Relaxed structures: P-3m1 MgI2(01-11) on I4/mmm Pr2O2Te(102)

2 cells of MgI2(01-11) on 1 of Pr2O2Te(102), with [2-1-10] along [010]; the film is strained by −1.2% and −1.8% in the plane and +1.2% along its normal. The learned potential PET-MAD placed the film on the substrate, for up to three pairs of terminations. DFT then relaxed up to 6 Å on each side of the interface, with the rest of the substrate held and the rest of the film rigid, and the same atoms of each slab alone.

The interface (24 I, 12 Mg, 22 O, 22 Pr and 11 Te atoms), relaxed in r2SCAN+rVV10:
91
Lattice="4.0784 0 0 0 15.321 0 0 0 51.84" pbc="T T F"
Pr 2.037 13.371 6.706
O 4.076 14.321 7.091
Te 0 10.719 7.157
O 0.002 6.886 7.264
Pr 2.038 7.875 7.794
Pr 0 4.807 8.39
Te 2.034 2.082 8.896
O 2.039 13.552 8.928
O 2.039 5.85 8.955
Pr 4.077 14.628 9.479
Pr 2.038 11.438 10.06
Te 4.077 8.65 10.643
O 0.001 4.844 10.697
O 4.078 12.514 10.663
Pr 2.038 5.853 11.358
Pr 4.077 2.714 11.767
O 2.039 3.769 12.42
O 2.039 11.43 12.42
Te 2.039 15.26 12.42
Pr 0 12.43 13.049
Pr 2.039 9.344 13.517
O 0 2.684 14.146
Te 0 6.514 14.146
O 0 10.344 14.146
Pr 2.039 3.684 14.775
Pr 0 0.598 15.243
O 2.039 1.598 15.872
O 2.039 9.258 15.872
Te 2.039 13.089 15.872
Pr 0 10.258 16.501
Pr 2.039 7.173 16.969
O 0 0.512 17.598
Te 0 4.343 17.598
O 0 8.173 17.598
Pr 2.039 1.512 18.227
Pr 0 13.748 18.695
O 2.039 7.087 19.324
Te 2.039 10.918 19.324
O 2.039 14.748 19.324
Pr 0 8.135 19.968
Pr 2.039 5.033 20.421
Te 0 2.246 21.093
O 0 6.006 21.082
O 0 13.623 21.059
Pr 2.039 14.671 21.647
Pr 0 11.531 22.299
O 2.039 4.956 22.848
Te 2.039 8.718 22.764
O 2.039 12.602 22.777
Pr 0 6.053 23.378
Pr 2.039 2.872 23.87
Te 0 0.154 24.38
O 0 11.881 24.65
O 0 3.893 24.658
Pr 2.039 12.89 24.991
I 2.039 6.317 26.541
Mg 0 4.195 26.557
I 2.04 2.41 27.469
I 0 13.383 28.065
I 0.001 9.478 28.715
Mg 2.04 11.527 28.805
I 0.004 4.185 30.983
I 2.041 11.899 31.534
Mg 2.043 2.399 31.648
Mg 0.002 9.788 31.65
I 0.003 0.282 31.821
I 2.041 7.787 31.923
I 2.041 2.596 34.537
I 0.002 10.257 34.537
Mg 0.001 0.574 34.84
Mg 2.041 8.235 34.84
I 0 6.213 35.141
I 2.039 13.874 35.141
I 0.002 0.947 37.762
I 2.041 8.607 37.762
Mg 0.001 6.585 38.065
Mg 2.041 14.246 38.065
I 2.039 4.564 38.366
I 0 12.224 38.366
I 0.004 6.959 40.988
I 2.043 14.619 40.988
Mg 2.042 4.944 41.289
Mg 0.002 12.605 41.289
I 0.003 2.873 41.46
I 2.042 10.533 41.46
I 2.04 5.255 44.196
I 0 12.915 44.196
Mg 0.002 3.114 44.286
Mg 2.041 10.775 44.286
I 2.044 1.407 45.112
I 0.005 9.067 45.112

The slab of I4/mmm Pr2O2Te(102) alone (22 O, 22 Pr and 11 Te atoms), relaxed in r2SCAN+rVV10:
55
Lattice="4.0784 0 0 0 15.321 0 0 0 32" pbc="T T F"
Pr 2.037 13.371 6.832
O 4.076 14.321 7.217
Te 0 10.719 7.283
O 0.002 6.886 7.39
Pr 2.038 7.875 7.92
Pr 0 4.807 8.517
Te 2.034 2.082 9.022
O 2.039 5.85 9.081
O 2.039 13.552 9.055
Pr 4.077 14.628 9.606
Pr 2.038 11.438 10.186
O 0.001 4.844 10.823
Te 4.077 8.65 10.769
O 4.078 12.514 10.789
Pr 2.038 5.853 11.485
Pr 4.077 2.714 11.893
O 2.039 3.769 12.546
O 2.039 11.43 12.546
Te 2.039 15.26 12.546
Pr 0 12.43 13.175
Pr 2.039 9.344 13.643
O 0 2.684 14.272
Te 0 6.514 14.272
O 0 10.344 14.272
Pr 2.039 3.684 14.901
Pr 0 0.598 15.369
O 2.039 1.598 15.998
O 2.039 9.258 15.998
Te 2.039 13.089 15.998
Pr 0 10.258 16.627
Pr 2.039 7.173 17.095
O 0 0.512 17.724
Te 0 4.343 17.724
O 0 8.173 17.724
Pr 2.039 1.512 18.353
Pr 0 13.748 18.822
O 2.039 7.087 19.45
Te 2.039 10.918 19.45
O 2.039 14.748 19.45
Pr 0 8.125 20.091
Pr 2.039 5 20.487
O 0 5.981 21.127
Te 4.078 2.202 21.209
O 0 13.636 21.202
Pr 2.039 14.698 21.785
Pr 0 11.54 22.433
O 2.039 4.986 22.873
Te 2.039 8.72 22.926
O 2.04 12.613 22.921
Pr 0 6.011 23.415
Pr 2.039 2.982 24.036
Te 0 0.159 24.648
O 0 3.976 24.612
O 0.001 11.88 24.809
Pr 2.04 12.873 25.126

The strained slab of P-3m1 MgI2(01-11) alone (24 I and 12 Mg atoms), relaxed in r2SCAN+rVV10:
36
Lattice="4.0784 0 0 0 15.321 0 0 0 30.72" pbc="T T F"
I 2.035 5.763 6.7
I 4.074 13.423 6.7
Mg 4.073 4.056 7.527
Mg 2.034 11.717 7.527
I 2.036 1.915 7.617
I 4.076 9.576 7.617
I 4.077 4.294 10.352
I 2.038 11.954 10.352
Mg 2.035 2.224 10.52
Mg 4.075 9.884 10.52
I 4.076 0.208 10.825
I 2.037 7.868 10.825
I 2.038 2.598 13.445
I 4.077 10.259 13.445
Mg 4.076 0.577 13.747
Mg 2.037 8.237 13.747
I 4.075 6.215 14.049
I 2.035 13.876 14.049
I 4.077 0.949 16.669
I 2.038 8.609 16.669
Mg 4.076 6.587 16.972
Mg 2.037 14.248 16.972
I 2.035 4.566 17.274
I 4.075 12.226 17.274
I 0 6.961 19.896
I 2.039 14.621 19.896
Mg 2.038 4.946 20.197
Mg 4.077 12.607 20.197
I 4.077 2.875 20.368
I 2.038 10.535 20.368
I 2.036 5.257 23.104
I 4.075 12.918 23.104
Mg 4.077 3.116 23.193
Mg 2.038 10.777 23.193
I 2.041 1.409 24.02
I 0.002 9.069 24.02
